Relaxed structures from a DFT study of an O vacancy holding one H in amorphous InGaZnO4 of low density (5.24 g/cm³)

They can include metastable forms and reference structures, such as a clean host or a free molecule. Learned potentials proposed many of the starting structures, and made any amorphous part.

A periodic cell (Ga24HIn24O95Zn24, charge -1), relaxed in r2SCAN:
168
Lattice="13.4954 0 0 0 13.4954 0 0 0 13.4954" pbc="T T T"
O 9.958 9.573 0.046
Zn 11.798 1.694 0.11
O 9.825 1.586 0.202
O 4.695 11.079 0.193
Ga 6.002 7.788 0.282
O 4.496 1.045 0.408
In 8.968 13.197 0.353
O 1.992 12.536 0.512
O 12.799 10.356 0.566
O 13.065 0.229 0.67
Ga 0.751 5.928 0.707
O 6.051 5.968 0.73
O 2.534 6.311 0.681
O 2.008 9.541 0.718
Zn 8.467 2.784 0.776
O 0.603 4.109 0.984
O 10.698 12.302 1.033
Ga 11.076 10.531 1.073
Zn 8.914 8.33 1.194
In 5.867 12.462 1.176
Zn 2.168 2.953 1.25
Zn 3.071 11.032 1.279
O 4.646 8.05 1.538
Zn 0.351 9.066 1.509
In 4.229 5.756 1.827
O 3.715 3.753 1.884
O 13.405 7.082 1.852
O 7.888 12.281 1.858
Zn 1.102 13.488 1.978
O 11.892 2.059 2.142
O 10.271 7.505 2.289
In 11.708 13.456 2.399
In 4.493 1.881 2.486
Zn 13.131 3.481 2.471
O 8.803 3.123 2.623
Zn 11.658 6.322 2.635
O 2.12 1.475 2.687
O 11.182 10.238 2.948
O 6.06 10.773 2.919
O 5.087 13.441 2.877
O 11.479 4.462 2.989
O 8.457 9.277 2.977
O 6.049 3.127 3.091
Zn 4.865 9.209 3.058
Ga 10.471 2.656 3.244
Ga 7.892 10.998 3.164
O 13.331 12.486 3.245
O 3.392 10.726 3.292
O 10.14 0.734 3.51
O 0.335 9.465 3.462
Ga 10.127 8.816 3.569
O 4.469 5.9 3.835
Zn 0.564 7.435 3.865
Ga 12.718 10.853 3.867
Ga 7.593 2.781 3.975
O 0.373 3.516 4.29
In 4.891 11.927 4.272
O 2.304 7.86 4.352
Zn 2.082 9.796 4.362
O 12.538 6.5 4.537
O 8.945 11.732 4.501
In 1.883 2.232 4.64
Ga 8.939 0.065 4.722
O 3.935 2.538 4.76
In 5.204 4.246 4.761
O 7.632 1.273 5.013
In 12.104 4.375 5.045
O 5.104 8.668 4.967
O 10.484 3.042 5.076
O 10.429 8.402 5.305
O 7.207 3.965 5.4
In 3.839 7.07 5.469
O 12.188 11.075 5.606
O 6.388 11.171 5.675
H 1.501 10.624 5.759
Zn 10.368 11.578 5.919
O 4.323 12.928 6.012
Ga 6.333 9.382 6.096
Zn 4.33 1.368 6.256
O 2.108 1.071 6.353
In 11.951 7.278 6.402
O 9.85 13.449 6.393
O 4.67 5.393 6.495
Zn 10.455 1.834 6.621
O 7.676 8.25 6.675
Ga 9.392 8.783 6.785
O 0.053 8.466 6.877
O 11.987 5.227 6.951
O 12.267 2.26 7.087
In 0.074 10.634 7.147
In 7.33 2.973 7.185
Zn 2.734 12.692 7.165
O 3.06 7.817 7.305
O 9.627 10.501 7.369
In 5.684 11.906 7.524
O 5.492 2.074 7.59
In 0.569 1.333 7.708
O 0.998 3.481 7.812
In 3.58 9.832 7.838
Ga 12.705 3.873 7.941
O 10.598 7.888 7.887
O 5.83 9.678 7.946
O 0.947 12.537 7.906
O 8.948 2.026 8.028
Ga 1.369 7.835 7.998
Zn 8.766 13.458 8.074
Ga 5.141 5.348 8.257
O 6.846 4.572 8.562
Zn 6.906 8.116 8.603
O 6.976 13.024 8.62
O 4.081 13.004 8.667
O 12.351 10.957 8.807
O 1.571 9.475 8.903
Zn 1.886 4.671 8.973
O 0.846 6.384 8.985
Ga 10.533 10.806 8.961
O 5.47 6.944 9.143
O 3.794 4.577 9.228
O 9.98 12.511 9.299
In 5.535 1.048 9.417
O 8.439 7.167 9.514
O 13.319 1.022 9.602
O 12.172 3.8 9.689
Ga 10.173 7.817 9.68
Ga 7.821 5.441 9.913
In 0.103 12.424 9.932
Zn 8.844 2.349 10.077
O 9.185 4.273 10.286
O 9.937 9.564 10.262
Zn 10.878 5.015 10.354
Ga 3.665 12.34 10.364
Ga 12.165 2.111 10.507
O 11.499 6.808 10.514
O 7.245 1.41 10.662
O 10.466 1.439 10.693
Ga 1.878 9.742 10.728
O 3.616 10.487 10.653
O 1.779 4.126 10.919
In 0.155 6.784 10.888
O 4.43 2.211 10.987
Ga 3.623 3.851 10.956
Zn 5.175 6.673 10.999
Ga 10.47 13.102 10.967
O 2.158 13.19 10.956
Zn 7.137 12.63 11.194
O 5.145 13.117 11.154
O 6.898 10.666 11.256
O 0.655 10.924 11.307
O 6.971 5.832 11.481
O 1.708 8.079 11.529
O 12.176 12.74 11.508
O 9.132 12.248 11.93
In 8.678 10.033 12.005
Zn 5.177 10.265 11.988
O 4.501 5.036 12.051
O 12.594 2.73 12.191
O 4.869 8.168 12.266
In 5.921 1.582 12.395
Ga 0.69 3.652 12.364
O 0.062 5.574 12.508
In 2.855 0.553 12.703
Ga 6.212 4.82 12.801
O 1.889 2.338 12.976
In 0.05 11.986 13.036
O 7.002 13.478 13.17
O 6.933 3.222 13.261
In 3.031 8.101 13.291
O 7.563 8.548 13.397

A periodic cell (Ga24HIn24O95Zn24, charge -1), relaxed in HSE06:
168
Lattice="13.4954 0 0 0 13.4954 0 0 0 13.4954" pbc="T T T"
O 9.959 9.567 0.049
Zn 11.796 1.712 0.102
O 9.819 1.58 0.207
O 4.708 11.101 0.213
Ga 6.006 7.769 0.285
O 4.483 1.07 0.381
In 8.977 13.197 0.356
O 12.789 10.359 0.542
O 1.964 12.529 0.527
O 13.044 0.224 0.663
Ga 0.768 5.92 0.703
O 6.035 5.949 0.722
O 2.548 6.315 0.698
O 2.033 9.526 0.747
Zn 8.465 2.794 0.77
O 0.604 4.116 0.998
Ga 11.074 10.526 1.075
O 10.685 12.291 1.062
Zn 8.916 8.314 1.192
In 5.891 12.457 1.186
Zn 2.165 2.959 1.259
Zn 3.076 11.037 1.282
Zn 0.35 9.084 1.496
O 4.67 8.04 1.551
In 4.237 5.743 1.833
O 13.41 7.082 1.829
O 7.9 12.253 1.836
O 3.729 3.745 1.863
Zn 1.08 13.489 1.989
O 11.884 2.065 2.135
O 10.252 7.475 2.301
In 11.699 13.469 2.389
In 4.502 1.886 2.461
Zn 13.131 3.475 2.481
O 8.799 3.122 2.626
Zn 11.666 6.321 2.619
O 2.108 1.479 2.697
O 11.19 10.197 2.939
O 6.07 10.79 2.931
O 5.073 13.445 2.85
O 11.485 4.464 2.987
O 8.462 9.272 2.974
O 6.035 3.126 3.101
Zn 4.89 9.216 3.065
Ga 10.469 2.663 3.243
Ga 7.902 10.99 3.158
O 13.298 12.487 3.239
O 3.408 10.738 3.31
O 10.154 0.741 3.513
O 0.34 9.481 3.451
Ga 10.12 8.791 3.57
O 4.432 5.872 3.836
Zn 0.561 7.444 3.839
Ga 12.706 10.851 3.862
Ga 7.582 2.769 3.968
O 0.373 3.503 4.303
Zn 2.09 9.789 4.347
In 4.895 11.95 4.266
O 2.291 7.855 4.37
O 12.542 6.509 4.539
O 8.944 11.731 4.49
In 1.888 2.231 4.644
Ga 8.942 0.062 4.702
O 3.925 2.558 4.778
In 5.202 4.246 4.765
O 7.612 1.236 4.946
In 12.113 4.39 5.028
O 5.12 8.634 4.963
O 10.51 3.051 5.068
O 10.423 8.38 5.307
O 7.195 3.937 5.405
In 3.832 7.066 5.46
O 12.174 11.075 5.595
O 6.357 11.161 5.669
H 1.465 10.623 5.778
Zn 10.352 11.58 5.922
O 4.32 12.947 5.997
Ga 6.319 9.379 6.099
O 2.076 1.074 6.348
Zn 4.353 1.381 6.258
In 11.956 7.274 6.402
O 9.838 13.455 6.377
O 4.693 5.416 6.485
Zn 10.45 1.838 6.61
O 7.673 8.267 6.685
Ga 9.397 8.76 6.789
O 12.008 5.222 6.93
O 0.023 8.474 6.935
O 12.258 2.239 7.112
In 0.048 10.648 7.133
In 7.32 3.016 7.216
Zn 2.728 12.702 7.165
O 3.035 7.817 7.284
O 9.654 10.473 7.369
In 5.654 11.899 7.503
O 5.507 2.084 7.602
In 0.562 1.337 7.712
O 0.979 3.48 7.823
In 3.553 9.832 7.779
Ga 12.688 3.861 7.931
O 10.588 7.848 7.886
O 5.807 9.684 7.935
O 0.933 12.537 7.908
O 8.932 2.044 8.015
Ga 1.366 7.844 8.022
Zn 8.756 13.466 8.059
Ga 5.135 5.374 8.252
O 6.957 13.031 8.542
O 6.845 4.609 8.564
Zn 6.895 8.123 8.6
O 4.082 12.992 8.668
O 12.347 10.966 8.801
O 1.611 9.468 8.93
Zn 1.864 4.67 8.991
O 0.856 6.408 9.034
Ga 10.531 10.806 8.965
O 3.784 4.597 9.202
O 5.465 6.955 9.152
O 9.956 12.501 9.302
In 5.572 1.024 9.402
O 8.442 7.178 9.527
O 13.33 1.017 9.604
O 12.15 3.791 9.674
Ga 10.177 7.816 9.682
Ga 7.826 5.456 9.924
In 0.096 12.424 9.921
Zn 8.857 2.351 10.079
O 9.181 4.283 10.294
O 9.947 9.561 10.266
Zn 10.886 5.01 10.379
Ga 3.681 12.358 10.377
Ga 12.173 2.108 10.497
O 11.499 6.816 10.537
O 7.276 1.365 10.658
O 10.48 1.432 10.686
Ga 1.894 9.763 10.745
O 3.618 10.519 10.709
O 4.507 2.235 10.934
Ga 3.656 3.842 10.912
O 1.81 4.062 10.91
In 0.144 6.829 10.913
Zn 5.179 6.677 11.007
Ga 10.466 13.1 10.959
O 2.19 13.213 10.982
O 5.179 13.123 11.136
Zn 7.153 12.634 11.241
O 6.92 10.668 11.299
O 0.673 10.959 11.302
O 6.972 5.834 11.488
O 12.171 12.728 11.49
O 1.68 8.117 11.571
O 9.15 12.247 11.948
O 4.508 5.025 12.023
In 8.693 10.026 12.012
Zn 5.183 10.273 12.007
O 12.598 2.741 12.176
Ga 0.71 3.636 12.35
O 4.86 8.165 12.287
In 5.92 1.571 12.375
O 0.116 5.568 12.491
In 2.825 0.54 12.745
Ga 6.205 4.808 12.79
O 1.859 2.313 13.003
In 0.029 11.994 13.027
O 7.006 0.005 13.2
O 6.931 3.213 13.237
In 3.037 8.096 13.312
O 7.568 8.518 13.393

A periodic cell (Ga24HIn24O95Zn24, charge +1), relaxed in r2SCAN:
168
Lattice="13.4954 0 0 0 13.4954 0 0 0 13.4954" pbc="T T T"
O 10.087 9.484 0.026
Ga 6.054 7.679 0.062
O 9.904 1.454 0.237
Zn 11.824 1.652 0.173
O 7.182 0.682 0.389
O 12.902 10.374 0.546
O 2.014 12.565 0.479
O 4.509 1.092 0.603
O 5.991 5.913 0.619
O 4.929 10.949 0.557
In 8.976 13.11 0.577
O 13.044 0.129 0.721
Zn 8.297 2.511 0.726
O 2.592 6.282 0.704
Ga 0.807 5.877 0.779
O 0.608 4.087 1.132
Zn 9.035 8.193 1.12
Ga 11.169 10.437 1.106
In 5.785 12.793 1.149
O 2.169 9.401 1.16
Zn 3.05 11.148 1.193
Zn 2.274 3.103 1.382
O 4.755 8.082 1.375
O 10.578 12.119 1.398
Zn 0.279 9.006 1.533
O 7.627 11.863 1.693
In 4.273 5.866 1.928
O 13.402 7.06 1.851
Zn 1.105 13.492 1.994
O 11.943 1.994 2.219
Zn 5.203 9.728 2.204
O 10.309 7.318 2.285
O 3.636 3.9 2.373
O 8.785 3.002 2.548
In 11.751 13.399 2.496
In 4.449 1.83 2.642
Zn 13.182 3.411 2.633
O 2.15 1.452 2.732
Zn 11.724 6.191 2.68
O 8.696 9.245 2.819
O 11.477 9.96 2.93
O 6.076 3.029 3.039
O 11.511 4.374 3.131
O 5.127 13.345 3.057
Ga 10.451 2.619 3.218
O 3.659 10.753 3.153
Ga 8.017 10.871 3.157
Zn 2.547 9.224 3.286
O 13.414 12.42 3.275
O 10.11 0.674 3.517
Ga 10.266 8.668 3.526
O 0.585 9.387 3.581
O 6.33 10.155 3.725
O 5.006 6.102 3.815
Ga 7.624 2.701 3.946
Zn 0.586 7.335 3.914
O 2.462 7.401 3.856
Ga 12.906 10.755 3.888
O 0.321 3.388 4.482
O 8.958 11.698 4.502
In 4.9 11.878 4.475
In 5.232 4.222 4.606
O 12.556 6.493 4.623
Ga 8.905 0.043 4.738
In 1.926 2.178 4.708
O 3.997 2.426 4.821
O 7.52 1.164 4.96
O 10.31 2.994 5.063
In 12.012 4.257 5.216
O 7.213 3.911 5.341
O 10.394 8.462 5.326
In 3.815 6.932 5.353
Ga 6.382 9.467 5.556
O 12.245 11.062 5.592
O 4.791 8.672 5.918
Zn 10.418 11.614 5.9
O 6.253 11.252 5.997
O 4.17 12.942 6.136
Zn 4.719 1.261 6.155
O 1.783 1.009 6.422
O 4.57 5.221 6.37
In 11.881 7.366 6.415
O 9.803 13.461 6.432
O 7.586 8.528 6.609
Zn 10.312 1.891 6.664
Ga 9.34 8.926 6.778
O 11.712 5.375 7.004
O 12.047 2.616 7.112
O 13.457 8.592 7.065
In 7.308 3.126 7.202
O 2.741 7.321 7.168
In 13.285 10.653 7.338
Zn 2.625 12.847 7.279
O 9.582 10.647 7.374
H 3.603 10.721 7.454
O 5.573 2.056 7.623
In 0.378 1.733 7.65
O 0.791 3.794 7.802
In 5.43 11.641 7.845
O 10.557 8.085 7.923
In 3.995 8.872 7.978
O 1.039 12.142 8.036
Zn 8.596 13.455 7.996
O 8.807 2.011 8.071
Ga 12.513 4.184 8.108
Ga 4.986 5.38 8.126
Ga 1.252 7.764 8.095
O 6.719 4.712 8.503
Zn 6.902 8.251 8.569
O 5.742 9.761 8.727
O 6.855 12.909 8.701
O 5.183 7.099 8.908
O 12.082 11.213 8.901
O 4.023 12.975 8.926
Zn 1.789 4.809 9.039
O 0.58 6.413 9.145
O 2.036 9.138 9.058
Ga 10.288 10.915 9.063
O 3.697 4.625 9.167
In 5.504 1.028 9.413
O 13.173 1.085 9.447
O 8.361 7.192 9.375
O 9.529 12.532 9.562
Ga 10.069 7.89 9.688
O 12.072 3.908 9.854
Ga 7.733 5.5 9.857
In 0.076 12.536 9.933
Zn 8.767 2.315 10.117
O 9.026 4.269 10.261
O 9.751 9.612 10.306
Ga 12.141 2.152 10.547
Zn 10.691 5.059 10.481
O 11.319 6.857 10.624
Ga 3.458 12.398 10.607
Zn 7.564 12.553 10.629
O 7.248 1.129 10.717
O 10.432 1.492 10.699
O 1.756 3.932 10.833
Zn 5.023 6.725 10.832
Ga 1.873 9.712 10.803
O 4.567 2.262 10.908
Ga 3.606 3.823 10.864
In 13.469 6.86 11.065
O 3.49 10.61 11.098
Ga 10.42 13.191 11.118
O 1.897 13.274 11.068
O 0.547 10.877 11.197
O 6.824 5.982 11.361
O 6.92 10.917 11.455
O 12.164 12.858 11.521
O 1.537 8.145 11.772
O 4.688 13.188 11.771
O 4.424 5.077 11.915
Zn 5.206 10.383 12.067
O 9.175 12.279 12.147
O 12.726 2.593 12.231
O 4.836 8.209 12.163
In 8.655 10.082 12.164
In 5.941 1.534 12.415
Ga 0.762 3.611 12.374
Ga 6.139 4.826 12.645
O 0.152 5.494 12.557
In 2.898 0.635 12.756
In 0.081 12.013 12.949
O 6.976 3.276 12.985
O 2.104 2.499 13.085
In 3.051 8.092 13.332
O 7.634 8.489 13.35

A periodic cell (Ga24HIn24O95Zn24, charge +1), relaxed in HSE06:
168
Lattice="13.4954 0 0 0 13.4954 0 0 0 13.4954" pbc="T T T"
O 10.075 9.498 0.027
Ga 6.058 7.677 0.067
O 9.893 1.437 0.239
Zn 11.814 1.664 0.159
O 7.174 0.664 0.364
O 12.879 10.38 0.541
O 1.994 12.56 0.479
O 4.503 1.08 0.606
O 5.997 5.907 0.605
O 4.937 10.979 0.575
In 8.965 13.097 0.552
O 13.022 0.124 0.711
Zn 8.299 2.504 0.722
O 2.605 6.289 0.728
Ga 0.825 5.867 0.775
O 0.612 4.088 1.134
Zn 9.032 8.197 1.119
Ga 11.152 10.447 1.112
O 2.18 9.405 1.163
Zn 3.055 11.153 1.19
In 5.789 12.814 1.178
Zn 2.25 3.063 1.362
O 4.778 8.08 1.384
O 10.556 12.124 1.405
Zn 0.284 9.019 1.517
O 7.625 11.895 1.72
O 13.41 7.059 1.831
In 4.3 5.815 1.901
Zn 1.083 13.489 1.992
O 11.928 2.005 2.202
Zn 5.201 9.734 2.215
O 3.666 3.857 2.268
O 10.293 7.318 2.294
In 11.73 13.416 2.474
In 4.448 1.849 2.638
O 8.78 2.997 2.555
Zn 13.172 3.412 2.627
O 2.13 1.45 2.743
Zn 11.724 6.202 2.657
O 8.695 9.259 2.817
O 11.458 9.964 2.93
O 6.063 3.036 3.087
O 11.511 4.386 3.117
O 5.117 13.368 3.069
Ga 10.451 2.63 3.22
O 3.667 10.765 3.164
Ga 8.016 10.881 3.164
Zn 2.524 9.259 3.308
O 13.374 12.435 3.27
O 10.142 0.69 3.548
Ga 10.254 8.667 3.529
O 0.561 9.414 3.558
O 6.338 10.163 3.736
O 4.935 6.062 3.808
Zn 0.572 7.359 3.899
O 2.44 7.455 3.921
Ga 12.881 10.771 3.881
Ga 7.626 2.713 3.958
O 0.321 3.398 4.478
O 8.955 11.711 4.504
In 4.887 11.899 4.476
In 5.24 4.227 4.644
O 12.552 6.506 4.62
Ga 8.917 0.052 4.735
In 1.903 2.168 4.706
O 3.96 2.463 4.825
O 7.541 1.173 4.951
O 10.336 3.021 5.06
In 12.023 4.283 5.188
O 10.398 8.449 5.324
O 7.216 3.912 5.365
In 3.805 6.937 5.361
Ga 6.373 9.477 5.558
O 12.246 11.065 5.594
O 4.806 8.652 5.928
Zn 10.412 11.623 5.907
O 6.21 11.256 5.997
O 4.139 12.963 6.108
Zn 4.684 1.283 6.152
O 1.75 1.01 6.415
O 4.585 5.248 6.379
In 11.891 7.363 6.414
O 9.8 13.467 6.433
Zn 10.316 1.897 6.649
O 7.593 8.547 6.601
Ga 9.351 8.907 6.775
O 11.745 5.369 6.981
O 12.052 2.59 7.12
O 13.447 8.592 7.1
In 7.303 3.131 7.219
O 2.741 7.342 7.177
In 13.267 10.653 7.335
Zn 2.61 12.837 7.263
O 9.617 10.619 7.375
H 3.61 10.722 7.444
O 5.585 2.043 7.616
In 0.378 1.735 7.662
O 0.78 3.784 7.822
O 10.551 8.044 7.915
In 5.434 11.635 7.854
In 3.997 8.879 7.973
O 1.037 12.112 8.036
Zn 8.601 13.467 8.003
O 8.802 2.023 8.069
Ga 12.497 4.159 8.09
Ga 4.993 5.39 8.135
Ga 1.262 7.78 8.117
O 6.726 4.716 8.507
Zn 6.899 8.236 8.548
O 5.741 9.755 8.709
O 6.856 12.902 8.698
O 5.191 7.097 8.918
O 12.091 11.199 8.91
O 4.043 12.971 8.919
Zn 1.782 4.805 9.05
O 2.066 9.132 9.086
Ga 10.3 10.902 9.065
O 3.7 4.62 9.152
O 0.612 6.437 9.183
In 5.517 1.023 9.402
O 13.181 1.07 9.446
O 8.371 7.187 9.381
O 9.536 12.514 9.558
Ga 10.081 7.875 9.687
O 12.047 3.886 9.83
Ga 7.745 5.499 9.861
In 0.093 12.525 9.934
Zn 8.777 2.314 10.122
O 9.032 4.274 10.283
O 9.766 9.597 10.303
Ga 12.14 2.139 10.533
Zn 10.709 5.049 10.514
O 11.336 6.857 10.636
Ga 3.466 12.406 10.595
Zn 7.57 12.544 10.625
O 7.243 1.119 10.711
O 10.438 1.471 10.695
Ga 3.628 3.815 10.84
O 1.781 3.914 10.835
Zn 5.034 6.729 10.845
Ga 1.89 9.718 10.822
O 4.599 2.265 10.883
In 13.485 6.875 11.085
O 3.5 10.625 11.108
Ga 10.43 13.172 11.107
O 1.91 13.276 11.051
O 0.568 10.888 11.211
O 6.83 5.972 11.359
O 6.935 10.906 11.46
O 12.171 12.841 11.506
O 1.536 8.162 11.803
O 4.676 13.2 11.771
O 4.437 5.061 11.9
In 8.662 10.064 12.148
Zn 5.212 10.404 12.086
O 9.19 12.263 12.14
O 12.711 2.61 12.212
O 4.828 8.203 12.183
In 5.932 1.522 12.406
Ga 0.767 3.594 12.354
O 0.185 5.49 12.547
Ga 6.146 4.817 12.635
In 2.894 0.607 12.76
O 6.958 3.261 12.99
In 0.061 12.01 12.951
O 2.062 2.444 13.073
O 7.638 8.475 13.334
In 3.062 8.088 13.36

A periodic cell (Ga24HIn24O95Zn24, charge +1), relaxed in r2SCAN:
168
Lattice="13.4954 0 0 0 13.4954 0 0 0 13.4954" pbc="T T T"
In 3.053 8.072 0.012
O 9.734 1.553 0.147
Zn 11.695 1.716 0.057
O 9.9 9.572 0.077
O 4.66 11.042 0.115
Ga 6.034 7.563 0.222
O 4.5 0.858 0.299
O 1.918 12.591 0.279
In 8.913 13.147 0.257
O 12.762 10.358 0.51
O 13.013 0.286 0.618
Ga 0.736 5.894 0.713
O 6.116 5.812 0.804
O 2.516 6.263 0.818
Zn 8.476 2.772 0.865
O 0.635 4.025 0.872
O 10.682 12.328 0.962
Zn 2.196 2.87 1.082
Ga 11.037 10.553 1.055
Zn 3.013 11.187 1.127
In 5.792 12.466 1.109
Zn 8.842 8.354 1.231
O 2.094 9.437 1.164
Zn 0.205 9.005 1.432
O 4.762 7.928 1.573
O 3.793 3.605 1.677
O 13.348 7.058 1.821
O 7.818 12.253 1.755
In 4.253 5.596 1.871
Zn 1.089 13.44 1.872
O 11.811 2.126 2.072
In 11.654 0.023 2.348
O 10.201 7.555 2.322
Zn 13.073 3.533 2.368
O 2.13 1.447 2.527
In 4.471 1.823 2.48
Zn 11.589 6.365 2.635
O 8.767 3.222 2.685
O 11.135 10.286 2.925
O 5.982 10.787 2.896
O 5.211 13.465 2.881
O 11.459 4.51 2.982
Zn 5.365 8.995 3.011
O 8.377 9.348 3.042
O 3.13 11.215 3.15
O 13.286 12.505 3.133
O 5.918 3.104 3.249
Ga 7.826 11.095 3.175
Ga 10.457 2.735 3.27
O 0.314 9.462 3.424
Zn 2.336 9.546 3.361
O 10.094 0.808 3.463
Ga 10.077 8.878 3.578
Ga 12.726 10.874 3.779
O 4.275 5.696 3.895
Zn 0.542 7.454 3.85
Ga 7.537 2.934 4.03
O 0.453 3.685 4.11
O 2.342 7.827 4.138
In 4.761 11.952 4.233
In 1.712 2.14 4.479
O 12.524 6.558 4.533
O 8.832 11.885 4.511
Ga 8.951 0.224 4.757
O 3.732 2.426 4.879
O 5.263 8.442 4.859
In 5.031 4.125 4.954
In 12.211 4.416 5.022
O 10.624 3.053 5.103
O 7.724 1.487 5.15
O 10.445 8.457 5.302
O 7.112 4.126 5.437
In 3.78 7.059 5.403
O 12.142 11.116 5.511
O 6.283 11.032 5.583
H 1.081 1.017 5.699
Zn 10.301 11.638 5.858
Ga 6.34 9.26 6.059
O 4.262 12.865 6.074
O 9.923 0.033 6.383
In 11.968 7.316 6.398
Zn 4.189 1.384 6.458
O 4.497 5.409 6.609
Zn 10.648 1.875 6.675
O 7.703 8.202 6.727
Ga 9.404 8.789 6.775
O 12.088 5.285 6.936
O 0.067 8.588 6.888
O 12.468 2.338 7.14
In 7.406 3.078 7.166
O 3.074 7.947 7.197
In 13.258 10.65 7.169
O 9.612 10.523 7.313
In 5.751 11.848 7.413
Zn 2.744 12.601 7.37
O 5.529 2.258 7.577
In 0.901 1.565 7.795
O 1.148 3.693 7.833
O 0.922 12.237 7.802
O 2.87 0.992 7.857
O 10.602 7.899 7.885
O 5.872 9.632 7.898
Zn 8.745 0.097 8.004
O 9.02 2.131 8.028
Ga 12.826 3.977 7.966
Ga 1.407 7.919 7.965
Ga 5.113 5.47 8.317
O 6.891 13.191 8.386
O 6.848 4.791 8.53
O 3.916 11.43 8.465
Zn 6.998 8.063 8.649
In 4.01 9.151 8.725
O 12.23 10.938 8.906
Zn 2.08 4.818 9.017
O 0.91 6.472 8.976
Ga 10.403 10.829 8.964
O 1.852 9.307 9.105
O 5.244 7.247 9.168
O 9.831 12.532 9.253
In 5.55 1.207 9.352
O 13.436 1.004 9.565
O 3.92 4.888 9.623
O 8.44 7.164 9.634
O 12.221 3.797 9.691
Ga 10.204 7.795 9.683
In 0.16 12.398 9.86
Ga 7.814 5.43 10.004
Zn 8.88 2.394 10.074
O 9.882 9.541 10.234
Ga 3.743 11.985 10.242
Ga 12.21 2.059 10.429
O 9.194 4.308 10.38
Zn 10.916 4.994 10.37
O 11.537 6.794 10.482
O 10.489 1.431 10.632
O 7.178 1.641 10.599
O 2.311 13.003 10.725
O 5.205 13.004 10.655
O 3.68 10.161 10.83
O 1.664 4.32 10.925
In 0.203 6.707 10.9
Ga 1.82 9.642 10.925
Ga 10.428 13.095 10.896
O 4.315 2.079 11.023
Zn 4.848 6.355 10.985
O 6.866 10.466 11.198
Zn 7.044 12.416 11.168
Ga 3.381 3.666 11.309
O 0.642 10.923 11.315
O 6.71 5.69 11.431
O 12.156 12.752 11.391
O 1.605 8.051 11.821
O 9.104 12.176 11.849
In 8.677 9.948 11.984
O 12.605 2.649 12.143
Zn 5.26 9.983 12.117
Ga 0.585 3.707 12.341
O 4.354 4.822 12.344
O 4.792 7.939 12.314
In 2.896 0.546 12.438
In 5.961 1.558 12.361
O 13.42 5.583 12.557
O 2.105 2.489 12.666
Ga 6.134 4.675 12.859
In 13.405 12.042 12.976
O 6.936 13.324 12.978
O 6.92 3.121 13.345
O 7.527 8.476 13.383
